Relaxed surfaces of CuSi (Immm)

Miller indices refer to the conventional cell with roughly a = 2.5 Å, b = 3.7 Å, c = 12.2 Å. A slab's termination, or an adsorbate's site, needn't be the most stable one. Unless it was free, the lattice is the bulk crystal's, which may come from another functional.

A (001) slab with O added as an adsorbate (Cu16OSi16), relaxed in RPBE with the first 16 atoms held:
33
Lattice="5.1055 3.7399 0 -5.1055 3.7399 0 0 0 24.6562" pbc="T T F"
Cu 0 0 6.131
Cu -2.553 3.74 6.131
Cu 0 3.74 6.131
Cu 2.553 3.74 6.131
Si -1.276 1.87 6.784
Si 1.276 1.87 6.784
Si -1.276 5.61 6.784
Si 1.276 5.61 6.784
Si -1.276 1.87 9.217
Si 1.276 1.87 9.217
Si -1.276 5.61 9.217
Si 1.276 5.61 9.217
Cu 0 0 10.21
Cu -2.553 3.74 10.21
Cu 0 3.74 10.21
Cu 2.553 3.74 10.21
Cu -1.272 1.87 11.956
Cu 1.289 1.934 11.964
Cu 1.272 5.609 11.956
Cu -1.289 5.674 11.964
Si -2.553 3.764 12.846
Si -0.008 0.024 12.93
Si 0.008 3.763 12.93
Si 2.553 3.828 13.16
Si -2.553 3.688 15.234
Si 0.055 3.734 15.328
Si 5.05 3.734 15.328
Si 2.553 3.69 15.774
Cu 1.281 1.78 15.984
Cu -1.281 5.52 15.984
Cu -1.181 2.022 16.248
Cu 1.181 5.762 16.248
O 2.553 4.629 17.183

A (001) slab with O added as an adsorbate (Cu16OSi16), relaxed in RPBE with the first 16 atoms held:
33
Lattice="5.1055 3.7399 0 -5.1055 3.7399 0 0 0 24.6562" pbc="T T F"
Cu 0 0 6.131
Cu -2.553 3.74 6.131
Cu 0 3.74 6.131
Cu 2.553 3.74 6.131
Si -1.276 1.87 6.784
Si 1.276 1.87 6.784
Si -1.276 5.61 6.784
Si 1.276 5.61 6.784
Si -1.276 1.87 9.217
Si 1.276 1.87 9.217
Si -1.276 5.61 9.217
Si 1.276 5.61 9.217
Cu 0 0 10.21
Cu -2.553 3.74 10.21
Cu 0 3.74 10.21
Cu 2.553 3.74 10.21
Cu -1.297 1.948 11.98
Cu 1.297 1.948 11.98
Cu -1.297 5.532 11.98
Cu 1.297 5.532 11.98
Si 0 0 12.675
Si 0 3.74 12.992
Si -2.671 3.74 13.083
Si 2.671 3.74 13.083
Si 0 3.74 15.39
Si -2.586 3.74 15.489
Si 2.586 3.74 15.489
Cu -1.259 1.869 16.096
Cu 1.259 1.869 16.096
Cu -1.259 5.611 16.096
Cu 1.259 5.611 16.096
Si 0 0 16.949
O 0 0 18.516

A (001) slab with OH added as an adsorbate (Cu16HOSi16), relaxed in RPBE with the first 16 atoms held:
34
Lattice="5.1055 3.7399 0 -5.1055 3.7399 0 0 0 24.6562" pbc="T T F"
Cu 0 0 6.131
Cu -2.553 3.74 6.131
Cu 0 3.74 6.131
Cu 2.553 3.74 6.131
Si -1.276 1.87 6.784
Si 1.276 1.87 6.784
Si -1.276 5.61 6.784
Si 1.276 5.61 6.784
Si -1.276 1.87 9.217
Si 1.276 1.87 9.217
Si -1.276 5.61 9.217
Si 1.276 5.61 9.217
Cu 0 0 10.21
Cu -2.553 3.74 10.21
Cu 0 3.74 10.21
Cu 2.553 3.74 10.21
Cu -1.29 1.902 11.94
Cu 1.29 1.904 11.94
Cu -1.289 5.589 11.942
Cu 1.289 5.588 11.942
Si 0 0.008 12.814
Si 0.001 3.746 12.915
Si -2.613 3.746 13.014
Si 2.614 3.746 13.02
Si -0.003 3.741 15.311
Si -2.548 3.741 15.426
Si 2.543 3.74 15.432
Cu -1.255 1.856 16.042
Cu 1.248 1.852 16.042
Cu -1.256 5.625 16.05
Cu 1.249 5.628 16.05
Si 5.097 3.739 16.864
O -0.008 7.394 18.556
H -0.003 0.774 19.007

A (001) slab with H added as an adsorbate (Cu16HSi16), relaxed in RPBE with the first 16 atoms held:
33
Lattice="5.1055 3.7399 0 -5.1055 3.7399 0 0 0 24.6562" pbc="T T F"
Cu 0 0 6.131
Cu -2.553 3.74 6.131
Cu 0 3.74 6.131
Cu 2.553 3.74 6.131
Si -1.276 1.87 6.784
Si 1.276 1.87 6.784
Si -1.276 5.61 6.784
Si 1.276 5.61 6.784
Si -1.276 1.87 9.217
Si 1.276 1.87 9.217
Si -1.276 5.61 9.217
Si 1.276 5.61 9.217
Cu 0 0 10.21
Cu -2.553 3.74 10.21
Cu 0 3.74 10.21
Cu 2.553 3.74 10.21
Cu -1.3 1.941 11.974
Cu 1.3 1.941 11.974
Cu -1.3 5.539 11.974
Cu 1.3 5.539 11.974
Si 0 0 12.678
Si 0 3.74 12.958
Si -2.674 3.74 13.09
Si 2.674 3.74 13.09
Si 0 3.74 15.339
Si -2.574 3.74 15.516
Si 2.574 3.74 15.516
Cu -1.261 1.88 16.073
Cu 1.261 1.88 16.073
Cu -1.261 5.6 16.073
Cu 1.261 5.6 16.073
Si 0 0 16.745
H 0 0 18.261

A (001) slab with H added as an adsorbate (Cu16HSi16), relaxed in RPBE with the first 16 atoms held:
33
Lattice="5.1055 3.7399 0 -5.1055 3.7399 0 0 0 24.6562" pbc="T T F"
Cu 0 0 6.131
Cu -2.553 3.74 6.131
Cu 0 3.74 6.131
Cu 2.553 3.74 6.131
Si -1.276 1.87 6.784
Si 1.276 1.87 6.784
Si -1.276 5.61 6.784
Si 1.276 5.61 6.784
Si -1.276 1.87 9.217
Si 1.276 1.87 9.217
Si -1.276 5.61 9.217
Si 1.276 5.61 9.217
Cu 0 0 10.21
Cu -2.553 3.74 10.21
Cu 0 3.74 10.21
Cu 2.553 3.74 10.21
Cu -1.289 5.604 11.923
Cu 1.289 5.604 11.923
Cu -1.288 1.864 11.977
Cu 1.288 1.864 11.977
Si 0 3.749 12.903
Si 0 7.457 12.903
Si -2.553 3.733 13.017
Si 2.553 3.733 13.017
Si 0 0.022 15.298
Si 0 3.708 15.299
Si -2.552 3.734 15.475
Si 2.552 3.734 15.475
Cu -1.27 5.604 16.025
Cu 1.27 5.604 16.025
Cu -1.235 1.864 16.317
Cu 1.235 1.864 16.317
H 0 1.87 17.522

A (001) slab with S added as an adsorbate (Cu16SSi16), relaxed in RPBE with the first 16 atoms held:
33
Lattice="5.1055 3.7399 0 -5.1055 3.7399 0 0 0 24.6562" pbc="T T F"
Cu 0 0 6.131
Cu -2.553 3.74 6.131
Cu 0 3.74 6.131
Cu 2.553 3.74 6.131
Si -1.276 1.87 6.784
Si 1.276 1.87 6.784
Si -1.276 5.61 6.784
Si 1.276 5.61 6.784
Si -1.276 1.87 9.217
Si 1.276 1.87 9.217
Si -1.276 5.61 9.217
Si 1.276 5.61 9.217
Cu 0 0 10.21
Cu -2.553 3.74 10.21
Cu 0 3.74 10.21
Cu 2.553 3.74 10.21
Cu -1.283 1.882 11.943
Cu 1.283 1.882 11.943
Cu -1.265 5.664 11.957
Cu 1.265 5.664 11.957
Si -2.566 3.769 12.926
Si 0 3.767 12.85
Si 2.566 3.769 12.926
Si 0 0.089 13.072
Si 0 3.64 15.234
Si -2.606 3.717 15.321
Si 2.606 3.717 15.321
Si 0 7.454 15.733
Cu -1.267 5.512 15.944
Cu 1.267 5.512 15.944
Cu -1.354 1.977 16.288
Cu 1.354 1.977 16.288
S 0 0.892 17.788

A (001) slab with S added as an adsorbate (Cu16SSi16), relaxed in RPBE with the first 16 atoms held:
33
Lattice="5.1055 3.7399 0 -5.1055 3.7399 0 0 0 24.6562" pbc="T T F"
Cu 0 0 6.131
Cu -2.553 3.74 6.131
Cu 0 3.74 6.131
Cu 2.553 3.74 6.131
Si -1.276 1.87 6.784
Si 1.276 1.87 6.784
Si -1.276 5.61 6.784
Si 1.276 5.61 6.784
Si -1.276 1.87 9.217
Si 1.276 1.87 9.217
Si -1.276 5.61 9.217
Si 1.276 5.61 9.217
Cu 0 0 10.21
Cu -2.553 3.74 10.21
Cu 0 3.74 10.21
Cu 2.553 3.74 10.21
Cu -1.277 1.876 11.949
Cu 1.277 1.876 11.949
Cu -1.277 5.604 11.949
Cu 1.277 5.604 11.949
Si 0 0 12.905
Si -2.557 3.74 12.938
Si 0 3.74 12.945
Si 2.557 3.74 12.938
Si 0 3.74 15.348
Si 0 0 15.413
Si -2.578 3.74 15.351
Si 2.578 3.74 15.351
Cu -1.279 1.893 16.188
Cu 1.279 1.893 16.188
Cu -1.279 5.586 16.188
Cu 1.279 5.586 16.188
S 0 0 17.707
